Relaxed structures from a DFT study of Cl substituting for Si at the coincidence interface of Pnma NiSi(010) with two sheets of graphene

They can include metastable forms and reference structures, such as a clean host or a free molecule. Learned potentials proposed many of the starting structures, and made any amorphous part.

A periodic cell (ClNi48Si47), relaxed in r2SCAN+rVV10:
96
Lattice="10.1996 0 0 0 10.0119 0 0 0 11.1134" pbc="T T T"
Cl 1.17 0.837 0.464
Si 6.019 0.834 0.453
Si 0.898 4.169 0.466
Si 6 4.168 0.458
Si 0.899 7.513 0.465
Si 6.001 7.513 0.459
Ni 2.507 5.841 1.042
Ni 7.599 5.84 1.04
Ni 7.603 2.507 1.053
Ni 2.543 2.589 1.113
Ni 2.542 9.097 1.111
Ni 7.603 9.173 1.053
Ni 5.064 2.488 1.73
Ni 5.062 5.84 1.724
Ni 10.15 5.842 1.731
Ni 5.064 9.193 1.731
Ni 10.089 2.577 1.776
Ni 10.088 9.102 1.776
Si 8.557 0.834 2.324
Si 3.471 4.2 2.335
Si 8.557 4.189 2.318
Si 3.471 7.483 2.332
Si 8.555 7.492 2.319
Si 3.48 0.836 2.356
Si 6.742 2.5 3.247
Si 1.638 5.841 3.234
Si 6.737 5.84 3.241
Si 6.742 9.181 3.247
Si 1.613 2.524 3.276
Si 1.612 9.158 3.274
Ni 0.038 0.836 3.825
Ni 5.151 0.834 3.842
Ni 0.031 4.211 3.846
Ni 5.15 4.176 3.826
Ni 0.031 7.471 3.846
Ni 5.149 7.505 3.826
Ni 2.587 0.833 4.521
Ni 7.691 0.834 4.516
Ni 2.594 4.184 4.518
Ni 7.686 4.173 4.509
Ni 2.592 7.498 4.516
Ni 7.686 7.509 4.509
Si 4.196 2.508 5.087
Si 9.284 2.515 5.08
Si 4.195 5.841 5.099
Si 9.274 5.841 5.122
Si 4.197 9.172 5.087
Si 9.284 9.168 5.079
Si 0.899 0.835 6.024
Si 6.013 0.835 6.029
Si 0.908 4.19 6.02
Si 6.01 4.171 6.023
Si 0.906 7.491 6.019
Si 6.011 7.509 6.023
Ni 2.508 2.521 6.574
Ni 7.608 2.502 6.605
Ni 2.514 5.842 6.607
Ni 7.594 5.839 6.606
Ni 2.507 9.162 6.573
Ni 7.608 9.178 6.605
Ni 5.066 2.507 7.287
Ni 10.146 2.524 7.263
Ni 5.05 5.84 7.285
Ni 10.159 5.84 7.298
Ni 5.066 9.173 7.287
Ni 10.146 9.157 7.264
Si 3.48 0.835 7.808
Si 8.564 0.835 7.854
Si 3.457 4.171 7.868
Si 8.556 4.175 7.869
Si 3.458 7.511 7.868
Si 8.555 7.505 7.869
Si 1.642 2.509 8.734
Si 1.641 9.172 8.734
Si 6.744 2.508 8.807
Si 1.643 5.841 8.813
Si 6.729 5.84 8.784
Si 6.744 9.173 8.808
Ni 10.191 0.836 9.345
Ni 5.158 0.834 9.378
Ni 0.045 4.172 9.372
Ni 5.141 4.181 9.374
Ni 0.044 7.51 9.372
Ni 5.141 7.499 9.374
Ni 2.64 0.833 9.912
Ni 7.716 0.836 10.072
Ni 2.586 4.148 10.062
Ni 7.685 4.197 10.063
Ni 2.587 7.534 10.062
Ni 7.685 7.485 10.063
Si 4.205 2.512 10.644
Si 9.238 2.549 10.624
Si 4.173 5.84 10.639
Si 9.239 9.135 10.624
Si 4.208 9.168 10.646
Si 9.304 5.84 10.652

A periodic cell (C84ClNi65Si64), relaxed in r2SCAN+rVV10 with the first 58 atoms held:
214
Lattice="5.0979 5.5565 0 -10.1958 11.1131 0 0.3987 -1.5391 21.9629" pbc="T T T"
C 0.135 -0.316 16.065
C -0.919 0.656 16.063
C 1.834 1.535 16.065
C -0.594 2.065 16.065
C 0.781 2.507 16.068
C -3.021 2.595 16.069
C -1.647 3.036 16.068
C 3.533 3.387 16.069
C 1.106 3.917 16.067
C -1.322 4.446 16.077
C 2.48 4.359 16.07
C 0.053 4.889 16.073
C -3.749 4.976 16.093
C -2.375 5.417 16.093
C 2.805 5.77 16.07
C -4.802 5.947 16.101
C 0.378 6.3 16.075
C 1.752 6.742 16.068
C -2.049 6.828 16.102
C -0.675 7.27 16.094
C -4.477 7.357 16.11
C -3.103 7.799 16.105
C -6.905 7.886 16.104
C -5.531 8.328 16.111
C -0.35 8.68 16.095
C -7.959 8.858 16.09
C 1.024 9.122 16.084
C -2.778 9.209 16.11
C -5.206 9.739 16.106
C -1.403 9.651 16.106
C -3.831 10.181 16.111
C -7.634 10.268 16.077
C -6.26 10.71 16.086
C -1.078 11.061 16.106
C -8.687 11.239 16.065
C -3.506 11.59 16.111
C -2.132 12.033 16.112
C -5.935 12.12 16.08
C -4.56 12.562 16.097
C -6.988 13.09 16.068
C -4.235 13.972 16.084
C -5.289 14.943 16.072
Si -0.189 -0.457 19.531
Si -2.741 3.088 19.543
Si 2.358 3.109 19.535
Si -5.304 5.098 19.546
Si -0.199 5.089 19.543
Si -2.754 8.647 19.548
Si -7.851 8.66 19.534
Si -5.306 10.656 19.54
Ni 0.627 1.664 19.604
Ni -1.927 6.532 19.612
Ni 3.173 6.527 19.611
Ni -4.482 7.213 19.619
Ni 0.625 7.204 19.621
Ni -7.029 12.102 19.615
Ni -1.935 12.096 19.614
Ni -4.481 12.772 19.607
Si -3.162 4.687 0.833
Si -5.728 6.571 0.82
Si -0.611 6.553 0.843
Si -8.28 10.282 0.845
Si -3.176 10.253 0.822
Si -5.733 12.139 0.831
Si -0.608 1.01 0.854
Ni -2.292 2.505 0.877
Ni 0.253 3.204 0.88
Si 1.93 4.715 0.855
Ni -7.41 8.081 0.866
Ni -2.301 8.06 0.854
Ni 0.253 8.745 0.862
Ni -4.859 8.76 0.854
Ni -7.409 13.639 0.878
Ni -4.858 14.329 0.871
Si 1.193 1.945 2.548
Si -1.337 3.783 2.527
Ni -4.769 5.287 2.482
Ni 0.34 5.289 2.536
Ni -2.216 5.966 2.494
Ni 2.896 5.975 2.537
Si -3.912 7.46 2.477
Si 1.207 7.471 2.511
Si -6.463 9.374 2.494
Si -1.36 9.35 2.484
Ni -9.864 10.869 2.538
Ni -4.771 10.866 2.49
Ni -2.225 11.535 2.482
Ni -7.318 11.553 2.519
Si -3.912 13.046 2.503
Si -6.452 14.911 2.532
Si -3.172 4.696 4.147
Si -5.733 6.563 4.131
Ni -7.409 8.085 4.127
Ni -2.329 8.06 4.115
Ni -4.863 8.751 4.118
Ni 0.236 8.758 4.132
Si -3.182 10.243 4.124
Si -0.613 1.008 4.229
Ni -2.3 2.514 4.174
Ni 0.248 3.198 4.226
Si 1.939 4.71 4.209
Si -0.634 6.581 4.155
Si -8.268 10.29 4.192
Si -5.709 12.146 4.163
Ni -7.395 13.648 4.204
Ni -4.845 14.33 4.167
Ni -2.243 11.512 5.748
Ni -4.783 5.272 5.772
Ni 0.318 5.327 5.791
Ni -2.248 5.979 5.796
Si -3.94 7.471 5.798
Si 1.207 7.522 5.828
Si -1.386 9.318 5.787
Si -6.41 9.367 5.776
Ni -4.753 10.87 5.805
Ni -7.283 11.569 5.832
Si -3.893 13.07 5.845
Si 1.222 1.96 5.937
Si -1.387 3.81 5.854
Si 3.797 3.786 5.882
Ni 2.857 5.983 5.888
Ni -9.85 10.87 5.888
Si -5.854 6.46 7.396
Si -0.627 6.62 7.416
Ni -7.37 8.11 7.369
Ni -2.377 8.052 7.425
Ni 0.21 8.802 7.415
Si -3.177 10.204 7.422
Si -0.66 1.115 7.471
Ni 2.868 2.535 7.482
Ni 0.139 3.25 7.459
Si 1.891 4.631 7.529
Ni -4.862 8.675 7.513
Si -8.157 10.232 7.471
Si -5.673 12.097 7.517
Ni -4.771 14.338 7.541
Ni -2.361 2.634 7.581
Si -3.245 4.836 7.584
Ni 0.41 -0.186 8.903
Ni 2.861 6.042 8.948
Ni -5.053 5.175 9.021
Ni 0.347 5.366 8.967
Si -1.379 4.021 9.074
Si 3.761 4.006 9.097
Ni -2.116 6.201 9.103
Si -4.039 7.255 9.139
Ni -4.556 10.882 9.086
Ni -7.253 11.429 9.107
Si 1.093 7.478 9.168
Si -6.354 9.435 9.184
Si -3.452 12.958 9.269
Si -1.112 8.509 9.387
Ni -6.299 7.251 9.515
Si -2.216 10.731 9.61
Ni -5.595 13.15 9.555
Cl 1.327 1.493 9.956
C -1.911 1.552 12.743
C -2.639 3.933 12.731
C -1.264 4.375 12.736
C -3.692 4.905 12.739
C 1.486 5.256 12.736
C 2.861 5.699 12.745
C -0.94 5.785 12.734
C 0.434 6.227 12.731
C -1.993 6.756 12.745
C 0.759 7.637 12.735
C 2.134 8.08 12.731
C 0.192 -0.385 12.786
C 0.515 1.023 12.819
C 1.891 1.465 12.832
C -0.536 1.993 12.776
C 2.215 2.875 12.795
C 3.589 3.319 12.769
C -0.212 3.403 12.755
C 1.163 3.846 12.76
C 3.914 4.728 12.763
C -3.368 6.314 12.751
C -5.794 6.845 12.773
C -4.419 7.286 12.767
C -6.847 7.817 12.776
C -1.669 8.166 12.759
C -0.293 8.609 12.751
C -4.095 8.696 12.771
C -2.721 9.137 12.775
C -6.523 9.227 12.777
C -5.148 9.668 12.774
C -8.951 9.756 12.776
C 0.031 10.019 12.753
C -7.576 10.198 12.785
C -2.397 10.549 12.778
C -1.02 10.991 12.775
C -4.824 11.078 12.773
C -3.45 11.522 12.782
C -7.253 11.608 12.803
C -5.878 12.049 12.774
C -3.125 12.931 12.777
C -5.553 13.46 12.759
C -4.176 13.903 12.767
Si 1.608 0.405 21.148
Si -0.925 2.231 21.145
Ni -4.37 3.76 21.148
Si -3.484 5.939 21.136
Si 1.621 5.938 21.146
Si -6.046 7.809 21.141
Si -0.935 7.798 21.14
Ni -6.928 9.991 21.149
Ni -1.831 9.985 21.148
Si -3.493 11.514 21.144
Si -6.034 13.361 21.147
Ni 0.733 3.76 21.15
Ni -1.817 4.417 21.158
Ni 3.287 4.426 21.164
Ni -9.471 9.331 21.152
Ni -4.382 9.329 21.152

A periodic cell (C84ClNi65Si64), relaxed in r2SCAN+rVV10 with the first 58 atoms held:
214
Lattice="5.0979 5.5565 0 -10.1958 11.1131 0 0.3987 -1.5391 21.9629" pbc="T T T"
C 0.135 -0.316 16.065
C -0.919 0.656 16.063
C 1.834 1.535 16.065
C -0.594 2.065 16.065
C 0.781 2.507 16.068
C -3.021 2.595 16.069
C -1.647 3.036 16.068
C 3.533 3.387 16.069
C 1.106 3.917 16.067
C -1.322 4.446 16.077
C 2.48 4.359 16.07
C 0.053 4.889 16.073
C -3.749 4.976 16.093
C -2.375 5.417 16.093
C 2.805 5.77 16.07
C -4.802 5.947 16.101
C 0.378 6.3 16.075
C 1.752 6.742 16.068
C -2.049 6.828 16.102
C -0.675 7.27 16.094
C -4.477 7.357 16.11
C -3.103 7.799 16.105
C -6.905 7.886 16.104
C -5.531 8.328 16.111
C -0.35 8.68 16.095
C -7.959 8.858 16.09
C 1.024 9.122 16.084
C -2.778 9.209 16.11
C -5.206 9.739 16.106
C -1.403 9.651 16.106
C -3.831 10.181 16.111
C -7.634 10.268 16.077
C -6.26 10.71 16.086
C -1.078 11.061 16.106
C -8.687 11.239 16.065
C -3.506 11.59 16.111
C -2.132 12.033 16.112
C -5.935 12.12 16.08
C -4.56 12.562 16.097
C -6.988 13.09 16.068
C -4.235 13.972 16.084
C -5.289 14.943 16.072
Si -0.189 -0.457 19.531
Si -2.741 3.088 19.543
Si 2.358 3.109 19.535
Si -5.304 5.098 19.546
Si -0.199 5.089 19.543
Si -2.754 8.647 19.548
Si -7.851 8.66 19.534
Si -5.306 10.656 19.54
Ni 0.627 1.664 19.604
Ni -1.927 6.532 19.612
Ni 3.173 6.527 19.611
Ni -4.482 7.213 19.619
Ni 0.625 7.204 19.621
Ni -7.029 12.102 19.615
Ni -1.935 12.096 19.614
Ni -4.481 12.772 19.607
Si -0.613 1.012 0.849
Si -3.165 4.69 0.836
Si 1.929 4.714 0.849
Si -5.724 6.565 0.828
Si -0.613 6.552 0.843
Si -3.175 10.249 0.822
Si -8.278 10.276 0.842
Si -5.732 12.135 0.829
Ni -2.297 2.506 0.876
Ni 0.251 3.204 0.875
Ni -7.407 8.075 0.864
Ni -2.301 8.057 0.857
Ni 0.253 8.745 0.877
Ni -4.858 8.754 0.853
Ni -7.408 13.636 0.877
Ni -4.856 14.324 0.862
Si 1.192 1.942 2.538
Si -1.341 3.78 2.526
Ni -4.766 5.285 2.501
Ni 0.339 5.285 2.526
Ni -2.215 5.964 2.499
Ni 2.894 5.974 2.533
Si -3.909 7.46 2.484
Si 1.206 7.464 2.518
Si -1.36 9.343 2.494
Si -6.462 9.368 2.494
Ni -9.863 10.868 2.525
Ni -4.771 10.857 2.484
Ni -7.32 11.547 2.516
Ni -2.227 11.53 2.484
Si -3.913 13.04 2.495
Si -6.449 14.912 2.518
Si -5.739 6.57 4.134
Ni -7.416 8.086 4.126
Ni -2.325 8.052 4.126
Ni -4.866 8.748 4.127
Ni 0.24 8.742 4.141
Si -3.187 10.235 4.123
Si -0.61 1.008 4.213
Ni -2.296 2.514 4.18
Ni 0.246 3.196 4.215
Si -3.161 4.688 4.161
Si 1.936 4.701 4.195
Si -0.634 6.554 4.169
Si -8.278 10.288 4.19
Si -5.705 12.14 4.153
Ni -7.391 13.642 4.183
Ni -4.851 14.328 4.152
Ni -2.259 11.516 5.74
Ni -4.793 5.267 5.762
Ni 0.318 5.279 5.816
Ni -2.246 5.971 5.813
Ni 2.882 5.969 5.843
Si -3.942 7.466 5.815
Si 1.223 7.495 5.819
Si -1.396 9.316 5.799
Si -6.423 9.371 5.773
Ni -4.761 10.865 5.805
Ni -7.28 11.563 5.828
Si -3.901 13.072 5.83
Si 1.237 1.94 5.875
Si -1.393 3.783 5.916
Si 3.792 3.784 5.873
Ni -9.857 10.886 5.887
Si -5.866 6.474 7.37
Si -0.613 6.606 7.412
Ni -7.389 8.136 7.366
Ni 0.196 8.777 7.403
Si -3.178 10.203 7.422
Ni 2.854 2.535 7.542
Ni -2.423 2.569 7.518
Ni 0.267 3.185 7.453
Si 1.901 4.708 7.499
Si -3.23 4.757 7.53
Ni -2.374 8.037 7.457
Ni -4.883 8.697 7.517
Si -8.21 10.269 7.497
Si -5.648 12.135 7.503
Ni -4.793 14.327 7.51
Si -0.686 1.102 7.556
Ni 0.416 -0.23 8.991
Ni -5.02 5.199 8.974
Ni 0.316 5.333 8.985
Ni 2.808 6.044 8.995
Ni -2.169 6.155 9.046
Si 1.214 1.865 9.094
Si 3.709 4.032 9.123
Si -4.025 7.286 9.115
Ni -4.585 10.912 9.081
Ni -7.243 11.527 9.059
Si 1.076 7.47 9.172
Si -6.405 9.481 9.199
Si -3.457 12.991 9.264
Si -1.105 8.548 9.403
Ni -6.282 7.289 9.478
Si -2.198 10.775 9.568
Ni -5.599 13.209 9.577
Cl -1.321 4.367 10.008
C 0.157 -0.296 12.704
C 0.481 1.113 12.723
C 1.856 1.555 12.714
C 2.18 2.965 12.722
C 3.554 3.409 12.703
C 3.88 4.818 12.713
C 2.827 5.79 12.74
C -6.557 9.316 12.739
C -8.985 9.845 12.703
C -5.181 9.757 12.748
C -7.61 10.287 12.713
C -4.857 11.167 12.735
C -7.287 11.696 12.703
C -5.911 12.138 12.701
C -3.159 13.02 12.745
C -5.587 13.55 12.689
C -4.21 13.992 12.711
C -1.946 1.643 12.765
C -0.57 2.085 12.766
C -0.246 3.494 12.815
C 1.127 3.936 12.766
C -2.673 4.023 12.841
C -3.724 4.994 12.817
C 1.452 5.346 12.768
C -0.974 5.874 12.843
C 0.4 6.317 12.805
C -3.401 6.404 12.812
C -2.026 6.845 12.824
C -5.828 6.934 12.779
C -4.453 7.375 12.789
C 0.725 7.727 12.804
C -6.881 7.906 12.756
C 2.1 8.171 12.803
C -1.702 8.256 12.81
C -0.327 8.699 12.811
C -4.129 8.785 12.776
C -2.755 9.227 12.794
C -0.002 10.109 12.803
C -2.43 10.638 12.783
C -1.054 11.081 12.794
C -3.484 11.611 12.761
C -1.298 4.465 12.863
Si 1.609 0.403 21.146
Si -0.927 2.23 21.145
Si -3.484 5.938 21.136
Si 1.618 5.942 21.149
Si -6.045 7.806 21.141
Si -0.931 7.794 21.144
Ni -4.381 9.326 21.149
Ni -1.827 9.981 21.148
Si -3.49 11.509 21.14
Si -6.036 13.361 21.146
Ni -4.37 3.758 21.152
Ni 0.731 3.761 21.15
Ni -1.818 4.416 21.155
Ni 3.284 4.428 21.159
Ni -9.471 9.33 21.152
Ni -6.928 9.989 21.15

A periodic cell (C84ClNi65Si64), relaxed in r2SCAN+rVV10 with the first 58 atoms held:
214
Lattice="5.0979 5.5565 0 -10.1958 11.1131 0 0.3987 -1.5391 21.9629" pbc="T T T"
C 0.135 -0.316 16.065
C -0.919 0.656 16.063
C 1.834 1.535 16.065
C -0.594 2.065 16.065
C 0.781 2.507 16.068
C -3.021 2.595 16.069
C -1.647 3.036 16.068
C 3.533 3.387 16.069
C 1.106 3.917 16.067
C -1.322 4.446 16.077
C 2.48 4.359 16.07
C 0.053 4.889 16.073
C -3.749 4.976 16.093
C -2.375 5.417 16.093
C 2.805 5.77 16.07
C -4.802 5.947 16.101
C 0.378 6.3 16.075
C 1.752 6.742 16.068
C -2.049 6.828 16.102
C -0.675 7.27 16.094
C -4.477 7.357 16.11
C -3.103 7.799 16.105
C -6.905 7.886 16.104
C -5.531 8.328 16.111
C -0.35 8.68 16.095
C -7.959 8.858 16.09
C 1.024 9.122 16.084
C -2.778 9.209 16.11
C -5.206 9.739 16.106
C -1.403 9.651 16.106
C -3.831 10.181 16.111
C -7.634 10.268 16.077
C -6.26 10.71 16.086
C -1.078 11.061 16.106
C -8.687 11.239 16.065
C -3.506 11.59 16.111
C -2.132 12.033 16.112
C -5.935 12.12 16.08
C -4.56 12.562 16.097
C -6.988 13.09 16.068
C -4.235 13.972 16.084
C -5.289 14.943 16.072
Si -0.189 -0.457 19.531
Si -2.741 3.088 19.543
Si 2.358 3.109 19.535
Si -5.304 5.098 19.546
Si -0.199 5.089 19.543
Si -2.754 8.647 19.548
Si -7.851 8.66 19.534
Si -5.306 10.656 19.54
Ni 0.627 1.664 19.604
Ni -1.927 6.532 19.612
Ni 3.173 6.527 19.611
Ni -4.482 7.213 19.619
Ni 0.625 7.204 19.621
Ni -7.029 12.102 19.615
Ni -1.935 12.096 19.614
Ni -4.481 12.772 19.607
Si -0.613 1.017 0.84
Si -3.169 4.694 0.838
Si 1.928 4.715 0.843
Si -5.724 6.563 0.826
Si -0.616 6.553 0.842
Ni -4.855 8.754 0.848
Si -3.173 10.25 0.823
Si -8.274 10.273 0.833
Si -5.726 12.138 0.821
Ni -2.301 2.509 0.878
Ni 0.251 3.208 0.866
Ni -7.405 8.074 0.862
Ni -2.3 8.058 0.863
Ni 0.25 8.746 0.862
Ni -7.403 13.639 0.869
Ni -4.854 14.325 0.855
Si 1.197 1.943 2.52
Si -1.334 3.788 2.513
Ni -4.771 5.281 2.496
Ni 0.34 5.291 2.524
Ni -2.217 5.961 2.511
Ni 2.889 5.98 2.518
Si -3.912 7.459 2.481
Si 1.189 7.472 2.518
Si -1.356 9.338 2.499
Si -6.456 9.371 2.484
Ni -9.857 10.868 2.511
Ni -4.769 10.86 2.48
Ni -2.227 11.53 2.488
Ni -7.312 11.551 2.499
Si -3.912 13.042 2.49
Si -6.448 14.923 2.506
Ni -2.288 2.504 4.148
Si -5.734 6.571 4.13
Ni -7.413 8.091 4.114
Ni -2.331 8.052 4.127
Ni -4.867 8.75 4.124
Si -3.191 10.238 4.121
Si -5.704 12.145 4.148
Ni -4.847 14.332 4.144
Si -0.601 1.012 4.184
Ni 0.257 3.205 4.2
Si -3.184 4.675 4.151
Si 1.937 4.717 4.196
Si -0.632 6.547 4.182
Ni 0.224 8.737 4.172
Si -8.259 10.283 4.164
Ni -7.389 13.649 4.16
Ni -2.255 11.531 5.726
Si -1.365 3.787 5.844
Ni -4.814 5.27 5.769
Ni -2.255 5.959 5.779
Ni 2.907 5.979 5.846
Si -3.934 7.478 5.817
Si 1.231 7.453 5.781
Si -1.442 9.316 5.824
Si -6.423 9.384 5.765
Ni -9.841 10.863 5.826
Ni -4.759 10.878 5.805
Ni -7.28 11.566 5.813
Si -3.895 13.081 5.83
Si 1.242 1.945 5.857
Si 3.801 3.769 5.859
Ni 0.324 5.301 5.872
Ni 0.219 8.738 7.26
Si -5.832 6.519 7.366
Ni -7.381 8.155 7.364
Si -3.178 10.214 7.425
Si -0.592 1.039 7.499
Ni 2.84 2.54 7.538
Ni -2.312 2.553 7.51
Ni 0.268 3.189 7.5
Si -3.25 4.727 7.471
Si 1.96 4.68 7.493
Si -0.728 6.631 7.482
Ni -2.448 8.051 7.467
Ni -4.902 8.73 7.494
Si -8.226 10.302 7.499
Si -5.669 12.153 7.49
Ni -4.78 14.335 7.517
Ni 0.353 5.311 8.918
Si 1.136 7.402 8.935
Ni 0.41 -0.219 9.04
Ni -4.993 5.234 8.978
Ni -2.249 5.963 8.992
Ni 2.905 6.049 8.987
Si -1.363 3.897 9.07
Ni -4.618 10.963 9.066
Ni -7.262 11.553 9.07
Si 1.201 1.887 9.164
Si 3.703 4.018 9.172
Si -3.982 7.33 9.151
Si -6.406 9.524 9.199
Si -3.477 13.076 9.263
Ni -6.264 7.356 9.461
Si -2.265 10.939 9.49
Ni -5.617 13.211 9.586
Cl 0.239 8.893 10.193
C 0.109 -0.364 12.692
C 0.433 1.046 12.7
C 1.808 1.488 12.695
C -0.62 2.017 12.727
C 2.131 2.898 12.698
C 3.506 3.341 12.69
C -0.296 3.427 12.745
C 1.079 3.87 12.724
C 3.831 4.75 12.701
C 2.778 5.721 12.732
C -6.605 9.248 12.746
C -9.033 9.777 12.697
C -7.657 10.219 12.709
C -4.905 11.099 12.744
C -7.335 11.629 12.695
C -5.959 12.07 12.699
C -5.635 13.482 12.684
C -4.258 13.924 12.71
C -1.996 1.575 12.755
C -2.724 3.955 12.835
C -1.349 4.398 12.793
C 1.404 5.279 12.751
C -1.024 5.807 12.82
C -3.451 6.336 12.848
C 0.351 6.25 12.816
C -2.075 6.778 12.848
C -5.877 6.866 12.824
C -4.502 7.308 12.832
C -6.929 7.838 12.774
C 2.05 8.101 12.829
C -4.178 8.718 12.808
C -2.803 9.16 12.844
C -5.229 9.69 12.764
C -2.479 10.571 12.834
C -3.531 11.543 12.782
C -3.207 12.952 12.757
C -3.775 4.927 12.874
C 0.676 7.657 12.884
C -1.751 8.189 12.884
C -0.378 8.63 12.936
C -0.053 10.042 12.917
C -1.103 11.013 12.868
Si 1.61 0.403 21.142
Si -0.931 2.232 21.144
Ni -4.371 3.759 21.147
Ni 0.729 3.761 21.149
Si -3.482 5.938 21.135
Si 1.618 5.94 21.144
Si -6.044 7.807 21.139
Si -0.935 7.794 21.142
Ni -9.47 9.331 21.146
Ni -4.378 9.325 21.145
Ni -6.926 9.99 21.149
Ni -1.826 9.981 21.15
Si -3.488 11.507 21.137
Si -6.035 13.364 21.142
Ni -1.819 4.417 21.156
Ni 3.284 4.429 21.157

A periodic cell (C84ClNi65Si64), relaxed in r2SCAN+rVV10 with the first 58 atoms held:
214
Lattice="5.0979 5.5565 0 -10.1958 11.1131 0 0.3987 -1.5391 21.9629" pbc="T T T"
C 0.135 -0.316 16.065
C -0.919 0.656 16.063
C 1.834 1.535 16.065
C -0.594 2.065 16.065
C 0.781 2.507 16.068
C -3.021 2.595 16.069
C -1.647 3.036 16.068
C 3.533 3.387 16.069
C 1.106 3.917 16.067
C -1.322 4.446 16.077
C 2.48 4.359 16.07
C 0.053 4.889 16.073
C -3.749 4.976 16.093
C -2.375 5.417 16.093
C 2.805 5.77 16.07
C -4.802 5.947 16.101
C 0.378 6.3 16.075
C 1.752 6.742 16.068
C -2.049 6.828 16.102
C -0.675 7.27 16.094
C -4.477 7.357 16.11
C -3.103 7.799 16.105
C -6.905 7.886 16.104
C -5.531 8.328 16.111
C -0.35 8.68 16.095
C -7.959 8.858 16.09
C 1.024 9.122 16.084
C -2.778 9.209 16.11
C -5.206 9.739 16.106
C -1.403 9.651 16.106
C -3.831 10.181 16.111
C -7.634 10.268 16.077
C -6.26 10.71 16.086
C -1.078 11.061 16.106
C -8.687 11.239 16.065
C -3.506 11.59 16.111
C -2.132 12.033 16.112
C -5.935 12.12 16.08
C -4.56 12.562 16.097
C -6.988 13.09 16.068
C -4.235 13.972 16.084
C -5.289 14.943 16.072
Si -0.189 -0.457 19.531
Si -2.741 3.088 19.543
Si 2.358 3.109 19.535
Si -5.304 5.098 19.546
Si -0.199 5.089 19.543
Si -2.754 8.647 19.548
Si -7.851 8.66 19.534
Si -5.306 10.656 19.54
Ni 0.627 1.664 19.604
Ni -1.927 6.532 19.612
Ni 3.173 6.527 19.611
Ni -4.482 7.213 19.619
Ni 0.625 7.204 19.621
Ni -7.029 12.102 19.615
Ni -1.935 12.096 19.614
Ni -4.481 12.772 19.607
Si -0.615 1.016 0.848
Si -3.16 4.693 0.847
Si -5.721 6.563 0.823
Si -3.172 10.239 0.819
Si -8.279 10.279 0.838
Si -5.734 12.144 0.822
Ni -2.298 2.51 0.877
Ni 0.25 3.211 0.882
Si 1.927 4.725 0.855
Si -0.611 6.548 0.854
Ni -7.407 8.076 0.856
Ni -2.296 8.053 0.868
Ni -4.856 8.749 0.856
Ni 0.256 8.744 0.871
Ni -7.408 13.645 0.876
Ni -4.858 14.332 0.861
Si 1.196 1.95 2.537
Si -1.341 3.775 2.539
Ni -4.766 5.276 2.497
Ni 0.34 5.292 2.546
Ni -2.208 5.956 2.529
Ni 2.893 5.987 2.537
Si -3.902 7.45 2.485
Si 1.204 7.476 2.531
Si -1.351 9.333 2.505
Si -6.468 9.372 2.482
Ni -9.861 10.875 2.527
Ni -4.773 10.862 2.471
Ni -2.228 11.527 2.467
Ni -7.318 11.555 2.509
Si -3.913 13.039 2.486
Si -6.453 14.925 2.517
Si -5.75 6.564 4.119
Ni -2.325 8.048 4.139
Ni -7.42 8.081 4.114
Ni -4.874 8.755 4.096
Si -3.193 10.243 4.111
Si -5.707 12.143 4.146
Ni -4.847 14.331 4.145
Si -0.605 1.025 4.207
Ni -2.296 2.514 4.21
Ni 0.262 3.213 4.217
Si -3.171 4.681 4.175
Si 1.946 4.734 4.22
Si -0.62 6.551 4.211
Ni 0.244 8.733 4.178
Si -8.262 10.282 4.173
Ni -7.388 13.658 4.184
Ni -4.795 5.286 5.759
Ni -2.266 5.951 5.835
Si -3.999 7.455 5.773
Si -1.389 9.344 5.765
Si -6.423 9.367 5.762
Ni -9.837 10.884 5.849
Ni -4.759 10.858 5.792
Ni -2.259 11.51 5.753
Ni -7.282 11.566 5.805
Si -3.899 13.062 5.819
Si 1.237 1.974 5.899
Si -1.352 3.8 5.882
Si 3.815 3.788 5.866
Ni 0.34 5.296 5.878
Ni 2.902 6.012 5.882
Si 1.224 7.529 5.921
Ni -2.438 8.046 7.31
Si -5.876 6.471 7.39
Si -0.647 6.667 7.41
Ni -7.391 8.132 7.355
Ni 0.126 8.827 7.416
Si -3.183 10.19 7.446
Si -0.585 1.066 7.524
Ni 2.864 2.519 7.526
Ni -2.281 2.632 7.54
Si 2 4.668 7.495
Ni -4.901 8.682 7.509
Si -8.201 10.269 7.474
Si -5.659 12.116 7.485
Ni -4.771 14.303 7.519
Ni 0.284 3.232 7.607
Si -3.295 4.792 7.649
Ni 0.417 5.444 8.944
Ni 0.468 -0.231 9.01
Ni 2.954 5.979 8.993
Ni -0.056 10.71 9.031
Si 3.799 3.984 9.106
Si -1.33 4.107 9.062
Ni -2.106 6.274 9.083
Si -4.077 7.24 9.129
Ni -4.63 10.886 9.063
Ni -7.233 11.496 9.059
Si 1.27 1.859 9.191
Si -1.331 8.645 9.224
Si -6.42 9.448 9.2
Si -3.495 12.991 9.228
Ni -6.343 7.262 9.507
Ni -5.621 13.157 9.6
Si -2.343 10.811 9.661
Cl 1.467 7.141 9.969
C 0.18 -0.312 12.713
C 0.503 1.097 12.724
C 1.878 1.54 12.714
C 2.202 2.95 12.723
C 3.576 3.393 12.713
C 3.901 4.803 12.73
C -6.535 9.3 12.738
C -5.16 9.742 12.748
C -8.963 9.829 12.707
C -7.588 10.271 12.714
C -4.836 11.151 12.738
C -7.265 11.681 12.706
C -5.889 12.122 12.704
C -3.137 13.004 12.749
C -5.565 13.534 12.694
C -4.188 13.976 12.715
C -1.924 1.627 12.788
C -0.55 2.068 12.754
C -2.976 2.598 12.822
C -0.225 3.478 12.763
C 1.15 3.922 12.752
C -2.652 4.006 12.798
C -1.277 4.45 12.785
C -3.704 4.979 12.791
C 1.474 5.331 12.785
C 2.85 5.774 12.771
C -0.952 5.859 12.799
C 0.422 6.302 12.819
C -3.379 6.388 12.786
C -2.005 6.83 12.795
C -5.806 6.918 12.776
C -4.431 7.36 12.778
C 0.746 7.712 12.837
C -6.859 7.89 12.755
C -1.681 8.24 12.801
C -0.304 8.682 12.814
C -4.107 8.77 12.771
C -2.733 9.21 12.79
C 0.02 10.093 12.796
C -2.408 10.622 12.785
C -1.032 11.065 12.793
C -3.462 11.595 12.766
Si 1.607 0.408 21.148
Si -0.928 2.232 21.146
Ni -4.368 3.758 21.149
Si -3.48 5.937 21.138
Si 1.617 5.941 21.148
Si -6.044 7.809 21.139
Si -0.932 7.791 21.146
Ni -6.929 9.992 21.149
Si -3.491 11.51 21.139
Si -6.036 13.365 21.145
Ni 0.73 3.762 21.155
Ni -1.816 4.415 21.16
Ni 3.284 4.43 21.157
Ni -9.472 9.334 21.152
Ni -4.38 9.327 21.151
Ni -1.827 9.98 21.151
